Relaxed structures: Pnma Ru4Si3(001) on Pnnm CuSe2(001)

3 cells of Ru4Si3(001) on 2 of CuSe2(001), with [100] along [100]; the film is strained by +3.1% and −3.2% in the plane and +0.1% along its normal. The learned potential PET-MAD placed the film on the substrate, for up to three pairs of terminations. DFT then relaxed up to 6 Å on each side of the interface, with the rest of the substrate held and the rest of the film rigid, and the same atoms of each slab alone.

The interface (14 Cu, 48 Ru, 28 Se and 36 Si atoms), relaxed in r2SCAN+rVV10:
126
Lattice="5.006 0 0 0 12.3906 0 0 0 43.2" pbc="T T F"
Se 0.847 2.285 7.09
Se 4.154 3.902 7.091
Se 0.847 8.481 7.09
Se 4.154 10.097 7.091
Cu 5.003 6.189 7.57
Cu 5.003 12.384 7.57
Cu 2.502 3.098 8.867
Cu 2.502 9.293 8.867
Se 3.379 0.775 9.08
Se 1.623 5.413 9.081
Se 3.379 6.971 9.08
Se 1.623 11.608 9.081
Cu 5.004 -0.001 10.865
Se 0.928 2.388 10.856
Se 4.078 3.802 10.855
Cu 5.004 6.194 10.865
Se 0.928 8.583 10.856
Se 4.078 9.998 10.855
Se 3.434 0.707 12.726
Cu 2.503 3.098 12.726
Se 1.572 5.489 12.726
Se 3.434 6.902 12.726
Cu 2.503 9.293 12.726
Se 1.572 11.684 12.726
Se 4.141 3.846 14.511
Se 0.848 8.538 14.535
Se 4.029 9.995 14.586
Cu 0.025 12.345 14.581
Se 0.993 2.411 14.657
Cu 4.903 6.229 14.689
Se 3.453 0.703 16.337
Cu 2.353 9.257 16.296
Cu 2.631 3.241 16.366
Se 1.533 5.45 16.457
Se 3.305 7.002 16.543
Se 1.534 11.626 16.461
Cu 0.008 0.228 18.205
Se 4.196 3.73 18.218
Cu 0.176 5.84 18.416
Se 0.436 8.207 18.546
Se 2.057 1.802 18.971
Se 3.159 10.733 19.138
Si 0.944 0.321 20.379
Ru 3.546 0.432 20.483
Ru 4.003 4.568 20.462
Si 1.51 4.868 20.491
Si 1.629 8.445 20.498
Ru 3.982 8.903 20.544
Ru 1.94 2.612 21.294
Ru 1.915 10.711 21.265
Si 4.793 6.626 21.641
Ru 2.407 6.649 21.744
Si 4.364 2.551 21.789
Si 4.373 10.798 21.9
Ru 0.423 0.483 22.596
Ru 0.591 4.636 22.723
Ru 0.607 8.632 22.702
Ru 2.94 0.445 23.091
Ru 3.062 4.375 23.098
Ru 3.061 8.894 23.139
Si 1.892 2.45 23.88
Si 1.932 10.838 23.938
Si 1.896 6.643 24.036
Ru 4.569 2.476 24.328
Ru 4.436 6.657 24.252
Ru 4.591 10.825 24.333
Ru 1.313 0.452 25.39
Si 3.789 0.455 25.382
Ru 1.277 4.612 25.362
Si 3.785 4.558 25.377
Ru 1.279 8.68 25.367
Si 3.792 8.747 25.395
Si 0.437 2.527 26.579
Ru 2.885 2.513 26.629
Ru 2.885 6.643 26.629
Si 0.437 6.657 26.579
Si 0.437 10.787 26.579
Ru 2.885 10.773 26.629
Si 2.037 0.439 27.728
Ru 4.596 0.452 27.678
Si 2.037 4.569 27.728
Ru 4.596 4.582 27.678
Si 2.037 8.699 27.728
Ru 4.596 8.713 27.678
Si 3.686 2.515 28.934
Si 3.686 6.645 28.934
Si 3.686 10.775 28.934
Ru 1.193 2.511 28.962
Ru 1.193 6.642 28.962
Ru 1.193 10.772 28.962
Ru 2.938 0.449 29.988
Ru 2.938 4.58 29.988
Ru 2.938 8.71 29.988
Si 0.548 0.453 30.361
Si 0.548 4.583 30.361
Si 0.548 8.713 30.361
Ru 4.497 2.52 31.188
Ru 4.497 6.65 31.188
Ru 4.497 10.78 31.188
Ru 1.997 2.516 31.668
Ru 1.997 6.646 31.668
Ru 1.997 10.777 31.668
Si 3.022 0.451 32.604
Si 3.022 4.582 32.604
Si 3.022 8.712 32.604
Ru 0.435 0.45 32.848
Ru 0.435 4.58 32.848
Ru 0.435 8.71 32.848
Ru 3.732 2.518 33.816
Ru 3.732 6.648 33.816
Ru 3.732 10.778 33.816
Si 1.198 2.515 33.914
Si 1.198 6.645 33.914
Si 1.198 10.775 33.914
Ru 2.147 0.453 35.072
Ru 2.147 4.584 35.072
Ru 2.147 8.714 35.072
Si 4.57 0.455 35.173
Si 4.57 4.585 35.173
Si 4.57 8.715 35.173
Ru 0.373 2.519 36.132
Si 2.927 2.52 36.143
Ru 0.373 6.649 36.132
Si 2.927 6.65 36.143
Ru 0.373 10.779 36.132
Si 2.927 10.78 36.143

The strained slab of Pnma Ru4Si3(001) alone (48 Ru and 36 Si atoms), relaxed in r2SCAN+rVV10:
84
Lattice="5.006 0 0 0 12.3906 0 0 0 28.8" pbc="T T F"
Si 1.275 0.447 6.528
Ru 3.791 0.447 6.649
Si 1.382 4.722 6.589
Si 1.383 8.562 6.59
Ru 3.902 4.503 6.679
Ru 3.902 8.783 6.679
Ru 1.835 2.537 7.425
Ru 1.834 10.747 7.423
Ru 2.28 6.642 7.646
Si 4.687 6.643 7.634
Si 4.246 2.491 7.923
Si 4.245 10.795 7.923
Ru 0.422 0.446 8.786
Ru 0.504 4.656 8.816
Ru 0.503 8.627 8.816
Ru 2.923 0.449 9.185
Ru 2.982 4.453 9.225
Ru 2.981 8.832 9.225
Si 1.818 2.473 9.898
Si 1.817 10.815 9.896
Si 1.833 6.644 10.007
Ru 4.39 6.642 10.339
Ru 4.504 2.49 10.403
Ru 4.504 10.793 10.403
Ru 1.253 0.447 11.469
Si 3.738 0.445 11.469
Ru 1.229 4.605 11.464
Si 3.738 4.556 11.49
Ru 1.229 8.681 11.464
Si 3.738 8.725 11.49
Si 0.397 2.522 12.667
Ru 2.845 2.508 12.716
Ru 2.845 6.638 12.716
Si 0.397 6.652 12.667
Si 0.397 10.782 12.667
Ru 2.845 10.768 12.716
Si 1.997 0.434 13.816
Ru 4.556 0.447 13.766
Si 1.997 4.564 13.816
Ru 4.556 4.577 13.766
Si 1.997 8.694 13.816
Ru 4.556 8.708 13.766
Ru 1.153 2.506 15.05
Si 3.646 2.51 15.022
Ru 1.153 6.637 15.05
Si 3.646 6.64 15.022
Ru 1.153 10.767 15.05
Si 3.646 10.771 15.022
Ru 2.897 0.444 16.076
Ru 2.897 4.575 16.076
Ru 2.897 8.705 16.076
Si 0.507 0.448 16.449
Si 0.507 4.578 16.449
Si 0.507 8.708 16.449
Ru 4.456 2.515 17.276
Ru 4.456 6.645 17.276
Ru 4.456 10.775 17.276
Ru 1.957 2.511 17.755
Ru 1.957 6.641 17.755
Ru 1.957 10.772 17.755
Si 2.982 0.447 18.692
Si 2.982 4.577 18.692
Si 2.982 8.707 18.692
Ru 0.395 0.445 18.936
Ru 0.395 4.575 18.936
Ru 0.395 8.705 18.936
Ru 3.692 2.513 19.904
Ru 3.692 6.643 19.904
Ru 3.692 10.773 19.904
Si 1.158 2.51 20.002
Si 1.158 6.64 20.002
Si 1.158 10.77 20.002
Ru 2.107 0.448 21.16
Ru 2.107 4.579 21.16
Ru 2.107 8.709 21.16
Si 4.53 0.45 21.261
Si 4.53 4.58 21.261
Si 4.53 8.71 21.261
Ru 0.333 2.514 22.22
Si 2.887 2.515 22.23
Ru 0.333 6.644 22.22
Si 2.887 6.645 22.23
Ru 0.333 10.774 22.22
Si 2.887 10.775 22.23

The interface (14 Cu, 48 Ru, 28 Se and 36 Si atoms), relaxed in r2SCAN+rVV10:
126
Lattice="5.006 0 0 0 12.3906 0 0 0 43.2" pbc="T T F"
Se 0.847 2.285 7.038
Se 4.154 3.902 7.04
Se 0.847 8.481 7.038
Se 4.154 10.097 7.04
Cu 5.003 6.189 7.519
Cu 5.003 12.384 7.519
Cu 2.502 3.098 8.816
Cu 2.502 9.293 8.816
Se 3.379 0.775 9.029
Se 1.623 5.413 9.03
Se 3.379 6.971 9.029
Se 1.623 11.608 9.03
Cu 5.004 -0.001 10.814
Se 0.928 2.388 10.805
Se 4.078 3.802 10.803
Cu 5.004 6.194 10.814
Se 0.928 8.583 10.805
Se 4.078 9.998 10.803
Se 3.434 0.707 12.675
Cu 2.503 3.098 12.675
Se 1.572 5.489 12.675
Se 3.434 6.902 12.675
Cu 2.503 9.293 12.675
Se 1.572 11.684 12.675
Se 4.143 3.848 14.443
Se 0.852 8.557 14.494
Se 4.034 10.018 14.527
Cu 0.029 12.364 14.541
Se 0.997 2.416 14.599
Cu 4.91 6.237 14.618
Cu 2.371 9.294 16.238
Se 3.49 0.724 16.334
Cu 2.625 3.246 16.291
Se 1.515 5.457 16.387
Se 1.564 11.66 16.419
Se 3.278 7.015 16.454
Se 4.199 3.754 18.117
Cu 0.099 0.236 18.19
Cu 0.029 5.914 18.261
Se 0.389 8.245 18.446
Se 2.082 1.771 19.018
Se 3.128 10.693 19.11
Si 1.001 0.274 20.445
Ru 3.874 4.601 20.372
Ru 3.655 0.397 20.48
Si 1.33 4.714 20.479
Si 1.424 8.465 20.487
Ru 3.843 8.758 20.476
Ru 2.014 10.683 21.336
Ru 2.049 2.513 21.403
Si 4.609 2.53 21.445
Si 4.705 6.602 21.497
Si 4.631 10.71 21.575
Ru 2.153 6.595 21.715
Ru 0.452 0.382 22.74
Si 3.021 4.489 22.738
Si 2.936 0.412 22.758
Ru 0.479 4.495 22.774
Ru 0.51 8.696 22.804
Si 3.039 8.652 22.806
Ru 3.725 2.448 23.765
Ru 3.674 10.739 23.78
Ru 3.859 6.583 23.862
Si 1.133 2.467 24.111
Si 1.243 6.591 24.07
Si 1.086 10.74 24.163
Ru 2.153 0.419 24.996
Ru 2.182 4.533 24.991
Ru 2.177 8.653 25.023
Ru 4.676 0.387 25.479
Ru 4.676 4.517 25.479
Ru 4.676 8.648 25.479
Si 3.616 2.454 26.304
Si 3.616 6.584 26.304
Si 3.616 10.714 26.304
Ru 1.227 2.452 26.68
Ru 1.227 6.582 26.68
Ru 1.227 10.712 26.68
Si 0.48 0.386 27.735
Ru 2.975 0.389 27.704
Si 0.48 4.516 27.735
Ru 2.975 4.519 27.704
Si 0.48 8.647 27.735
Ru 2.975 8.649 27.704
Si 2.131 2.464 28.941
Si 2.131 6.594 28.941
Si 2.131 10.724 28.941
Ru 4.579 2.45 28.991
Ru 4.579 6.58 28.991
Ru 4.579 10.71 28.991
Ru 1.284 0.39 30.04
Ru 1.284 4.52 30.04
Ru 1.284 8.65 30.04
Si 3.731 0.376 30.09
Si 3.731 4.506 30.09
Si 3.731 8.637 30.09
Ru 2.887 2.449 31.323
Si 0.373 2.452 31.296
Si 0.373 6.583 31.296
Ru 2.887 6.579 31.323
Si 0.373 10.713 31.296
Ru 2.887 10.709 31.323
Ru 4.643 0.385 32.358
Ru 4.643 4.515 32.358
Ru 4.643 8.645 32.358
Si 2.284 0.385 32.822
Si 2.284 4.516 32.822
Si 2.284 8.646 32.822
Ru 1.161 2.451 33.543
Ru 1.161 6.581 33.543
Ru 1.161 10.712 33.543
Ru 3.656 2.449 33.965
Ru 3.656 6.58 33.965
Ru 3.656 10.71 33.965
Si 4.782 0.386 34.859
Si 4.782 4.516 34.859
Si 4.782 8.646 34.859
Ru 2.158 0.386 35.286
Ru 2.158 4.516 35.286
Ru 2.158 8.646 35.286
Ru 0.253 2.451 36.128
Ru 0.253 6.581 36.128
Ru 0.253 10.711 36.128
Si 2.788 2.452 36.2
Si 2.788 6.582 36.2
Si 2.788 10.712 36.2

The strained slab of Pnma Ru4Si3(001) alone (48 Ru and 36 Si atoms), relaxed in r2SCAN+rVV10:
84
Lattice="5.006 0 0 0 12.3906 0 0 0 28.8" pbc="T T F"
Si 1.278 0.4 6.545
Si 1.278 4.531 6.545
Si 1.278 8.661 6.545
Ru 3.798 0.4 6.565
Ru 3.798 4.531 6.565
Ru 3.798 8.661 6.565
Ru 2.063 2.466 7.547
Si 4.619 2.466 7.539
Ru 2.063 6.596 7.547
Si 4.619 6.596 7.539
Ru 2.063 10.726 7.547
Si 4.619 10.726 7.539
Ru 0.482 0.4 8.841
Si 3.006 0.401 8.813
Ru 0.482 4.531 8.841
Si 3.006 4.531 8.813
Ru 0.482 8.661 8.841
Si 3.006 8.661 8.813
Ru 3.749 2.466 9.838
Ru 3.749 6.596 9.838
Ru 3.749 10.726 9.838
Si 1.179 2.465 10.089
Si 1.179 6.596 10.089
Si 1.179 10.726 10.089
Ru 2.177 0.4 11.053
Ru 2.177 4.53 11.053
Ru 2.177 8.66 11.053
Ru 4.682 0.401 11.517
Ru 4.682 4.531 11.517
Ru 4.682 8.662 11.517
Si 3.622 2.468 12.341
Si 3.622 6.598 12.341
Si 3.622 10.728 12.341
Ru 1.232 2.466 12.717
Ru 1.232 6.596 12.717
Ru 1.232 10.726 12.717
Ru 2.981 0.403 13.741
Ru 2.981 4.533 13.741
Ru 2.981 8.663 13.741
Si 0.486 0.4 13.773
Si 0.486 4.53 13.773
Si 0.486 8.661 13.773
Si 2.137 2.478 14.979
Ru 4.585 2.464 15.028
Si 2.137 6.608 14.979
Ru 4.585 6.594 15.028
Si 2.137 10.738 14.979
Ru 4.585 10.724 15.028
Ru 1.29 0.403 16.077
Si 3.736 0.39 16.127
Ru 1.29 4.534 16.077
Si 3.736 4.52 16.127
Ru 1.29 8.664 16.077
Si 3.736 8.65 16.127
Si 0.379 2.466 17.333
Si 0.379 6.596 17.333
Si 0.379 10.727 17.333
Ru 2.892 2.462 17.361
Ru 2.892 6.593 17.361
Ru 2.892 10.723 17.361
Ru 4.649 0.399 18.395
Ru 4.649 4.529 18.395
Ru 4.649 8.659 18.395
Si 2.289 0.399 18.86
Si 2.289 4.529 18.86
Si 2.289 8.66 18.86
Ru 1.167 2.465 19.58
Ru 1.167 6.595 19.58
Ru 1.167 10.726 19.58
Ru 3.662 2.463 20.002
Ru 3.662 6.593 20.002
Ru 3.662 10.724 20.002
Si 4.788 0.4 20.896
Si 4.788 4.53 20.896
Si 4.788 8.66 20.896
Ru 2.164 0.4 21.323
Ru 2.164 4.53 21.323
Ru 2.164 8.66 21.323
Ru 0.259 2.465 22.166
Si 2.794 2.466 22.237
Ru 0.259 6.595 22.166
Si 2.794 6.596 22.237
Ru 0.259 10.725 22.166
Si 2.794 10.726 22.237

The interface (14 Cu, 48 Ru, 28 Se and 36 Si atoms), relaxed in r2SCAN+rVV10:
126
Lattice="5.006 0 0 0 12.3906 0 0 0 43.2" pbc="T T F"
Se 0.847 2.285 7.187
Se 4.154 3.902 7.188
Se 0.847 8.481 7.187
Se 4.154 10.097 7.188
Cu 5.003 6.189 7.667
Cu 5.003 12.384 7.667
Cu 2.502 3.098 8.964
Cu 2.502 9.293 8.964
Se 3.379 0.775 9.178
Se 1.623 5.413 9.178
Se 3.379 6.971 9.178
Se 1.623 11.608 9.178
Cu 5.004 -0.001 10.962
Se 0.928 2.388 10.954
Se 4.078 3.802 10.952
Cu 5.004 6.194 10.962
Se 0.928 8.583 10.954
Se 4.078 9.998 10.952
Se 3.434 0.707 12.823
Cu 2.503 3.098 12.823
Se 1.572 5.489 12.823
Se 3.434 6.902 12.823
Cu 2.503 9.293 12.823
Se 1.572 11.684 12.823
Se 0.845 2.359 14.632
Se 4.143 10.039 14.591
Se 4.026 3.821 14.681
Cu 0.007 6.18 14.695
Se 0.992 8.606 14.743
Cu 4.92 0.033 14.762
Cu 2.353 3.081 16.385
Cu 2.633 9.425 16.449
Se 3.435 6.925 16.487
Se 1.539 11.641 16.521
Se 3.294 0.816 16.593
Se 1.521 5.447 16.563
Cu 5.001 6.247 18.316
Se 4.236 9.943 18.252
Cu 0.079 12.099 18.404
Se 0.434 2.042 18.581
Se 3.203 4.509 19.238
Se 2.115 7.969 19.252
Si 1.017 6.35 20.488
Ru 3.966 10.793 20.514
Si 1.491 2.278 20.605
Ru 3.912 2.585 20.63
Si 1.41 10.913 20.609
Ru 3.7 6.594 20.658
Ru 2.082 4.473 21.539
Si 4.689 8.72 21.618
Ru 2.168 8.761 21.633
Si 4.748 0.413 21.677
Ru 2.245 0.398 21.832
Si 4.677 4.524 21.752
Ru 0.561 6.603 22.805
Ru 0.584 2.474 22.932
Si 3.124 2.463 22.944
Si 3.049 6.619 22.927
Ru 0.532 10.727 22.913
Si 3.106 10.697 22.878
Si 1.402 4.545 24.047
Ru 3.872 4.558 24.01
Ru 3.885 8.641 24.003
Si 1.399 8.671 24.042
Si 1.442 0.409 24.098
Ru 3.941 0.419 24.088
Ru 2.157 6.605 25.138
Ru 2.228 10.727 25.147
Ru 2.227 2.488 25.174
Si 4.635 2.472 25.422
Si 4.63 10.729 25.428
Si 4.564 6.614 25.474
Ru 0.594 0.41 26.305
Ru 0.594 4.54 26.305
Ru 0.594 8.671 26.305
Ru 3.097 0.407 26.802
Ru 3.097 4.537 26.802
Ru 3.097 8.667 26.802
Si 2.037 2.473 27.627
Si 2.037 6.603 27.627
Si 2.037 10.733 27.627
Ru 4.653 2.471 28.003
Ru 4.653 6.601 28.003
Ru 4.653 10.731 28.003
Ru 1.396 0.408 29.027
Ru 1.396 4.539 29.027
Ru 1.396 8.669 29.027
Si 3.907 0.406 29.058
Si 3.907 4.536 29.058
Si 3.907 8.666 29.058
Si 0.551 2.483 30.264
Ru 2.999 2.469 30.313
Si 0.551 6.614 30.264
Ru 2.999 6.599 30.313
Si 0.551 10.744 30.264
Ru 2.999 10.73 30.313
Si 2.151 0.396 31.413
Ru 4.71 0.409 31.363
Si 2.151 4.526 31.413
Ru 4.71 4.539 31.363
Si 2.151 8.656 31.413
Ru 4.71 8.669 31.363
Si 3.79 2.474 32.617
Si 3.79 6.604 32.617
Si 3.79 10.734 32.617
Ru 1.293 2.471 32.686
Ru 1.293 6.601 32.686
Ru 1.293 10.731 32.686
Ru 3.014 0.407 33.648
Ru 3.014 4.538 33.648
Ru 3.014 8.668 33.648
Si 0.501 0.406 33.799
Si 0.501 4.536 33.799
Si 0.501 8.666 33.799
Ru 4.501 2.472 34.912
Ru 4.501 6.602 34.912
Ru 4.501 10.732 34.912
Ru 2.087 2.47 35.355
Ru 2.087 6.6 35.355
Ru 2.087 10.73 35.355
Ru 1.034 0.406 36.055
Si 3.607 0.406 36.054
Ru 1.034 4.536 36.055
Si 3.607 4.537 36.054
Ru 1.034 8.666 36.055
Si 3.607 8.667 36.054

The strained slab of Pnma Ru4Si3(001) alone (48 Ru and 36 Si atoms), relaxed in r2SCAN+rVV10:
84
Lattice="5.006 0 0 0 12.3906 0 0 0 28.8" pbc="T T F"
Si 1.339 2.47 6.698
Ru 3.858 2.47 6.741
Si 1.339 6.601 6.698
Ru 3.858 6.6 6.741
Si 1.339 10.731 6.699
Ru 3.858 10.731 6.741
Si 4.665 0.405 7.7
Si 4.665 4.535 7.7
Si 4.665 8.665 7.7
Ru 2.13 0.405 7.751
Ru 2.13 4.535 7.751
Ru 2.13 8.666 7.751
Ru 0.556 2.47 9.007
Si 3.087 2.471 8.966
Ru 0.556 6.601 9.007
Si 3.087 6.601 8.966
Ru 0.556 10.731 9.007
Si 3.087 10.731 8.966
Si 1.406 0.405 10.092
Ru 3.88 0.405 10.083
Si 1.406 4.535 10.092
Ru 3.88 4.535 10.083
Si 1.406 8.665 10.092
Ru 3.88 8.666 10.083
Ru 2.223 2.47 11.227
Ru 2.223 6.6 11.227
Ru 2.223 10.73 11.227
Si 4.622 2.471 11.467
Si 4.622 6.602 11.467
Si 4.622 10.732 11.467
Ru 0.591 0.407 12.345
Ru 0.591 4.537 12.345
Ru 0.591 8.667 12.345
Ru 3.094 0.403 12.842
Ru 3.094 4.533 12.842
Ru 3.094 8.663 12.842
Si 2.034 2.47 13.667
Si 2.034 6.6 13.667
Si 2.034 10.73 13.667
Ru 4.65 2.467 14.043
Ru 4.65 6.598 14.043
Ru 4.65 10.728 14.043
Ru 1.393 0.405 15.067
Si 3.904 0.402 15.098
Ru 1.393 4.535 15.067
Si 3.904 4.532 15.098
Ru 1.393 8.665 15.067
Si 3.904 8.663 15.098
Si 0.548 2.48 16.304
Si 0.548 6.61 16.304
Si 0.548 10.74 16.304
Ru 2.996 2.466 16.353
Ru 2.996 6.596 16.353
Ru 2.996 10.726 16.353
Ru 4.707 0.405 17.403
Ru 4.707 4.535 17.403
Ru 4.707 8.666 17.403
Si 2.148 0.392 17.453
Si 2.148 4.522 17.453
Si 2.148 8.652 17.453
Ru 1.29 2.467 18.726
Si 3.787 2.47 18.657
Ru 1.29 6.598 18.726
Si 3.787 6.601 18.657
Ru 1.29 10.728 18.726
Si 3.787 10.731 18.657
Ru 3.011 0.404 19.688
Ru 3.011 4.534 19.688
Ru 3.011 8.664 19.688
Si 0.498 0.402 19.839
Si 0.498 4.532 19.839
Si 0.498 8.663 19.839
Ru 4.498 2.468 20.952
Ru 4.498 6.599 20.952
Ru 4.498 10.729 20.952
Ru 2.084 2.466 21.395
Ru 2.084 6.597 21.395
Ru 2.084 10.727 21.395
Ru 1.031 0.403 22.095
Si 3.604 0.403 22.095
Ru 1.031 4.533 22.095
Si 3.604 4.533 22.095
Ru 1.031 8.663 22.095
Si 3.604 8.663 22.095
